Relaxed surfaces of Si2Te3 (P1)

Miller indices refer to the conventional cell with roughly a = 7.5 Å, b = 7.9 Å, c = 13.3 Å, alpha = 90.0°, beta = 89.5°, gamma = 75.4°. A slab's termination, or an adsorbate's site, needn't be the most stable one. Unless it was free, the lattice is the bulk crystal's, which may come from another functional.

A (010) slab (16 Si and 24 Te atoms), relaxed in r2SCAN with the first 17 atoms held:
40
Lattice="7.5212 0 0 -0.0966 13.278 0 0 0 25.4423" pbc="T T F"
Si 2.906 5.384 9.513
Si 6.637 5.789 9.587
Si 2.186 0.01 10.172
Te 4.65 9.009 10.707
Te 0.775 11.243 10.818
Te 1.225 2.203 10.94
Te 4.495 13.118 10.88
Te 1.113 6.427 10.997
Te 4.822 4.789 11.058
Te 5.43 2.206 14.413
Te 5.659 11.278 14.437
Te 1.927 13.107 14.384
Te 1.82 8.992 14.557
Te 5.843 6.659 14.705
Te 1.972 4.382 14.853
Si 4.417 0.017 15.11
Si 1.645 11.126 15.912
Te 7.284 13.064 7.075
Te 3.236 2.204 7.162
Te 3.456 11.261 7.203
Te 7.155 8.973 7.313
Te 3.642 6.656 7.457
Te 7.289 4.368 7.609
Si 2.224 0.014 7.857
Si 6.987 11.12 8.645
Si 1.798 3.459 8.802
Si 5.559 7.68 8.764
Si 4.792 11.143 9.361
Si 0.236 7.683 16.015
Si 3.994 3.465 16.055
Si 6.966 11.147 16.62
Si 5.108 5.387 16.771
Si 1.32 5.794 16.842
Si 4.384 0.017 17.423
Te 6.849 9.011 17.952
Te 2.985 11.238 18.058
Te 3.403 2.201 18.176
Te 3.319 6.438 18.245
Te 6.67 13.094 18.176
Te 7.028 4.807 18.321
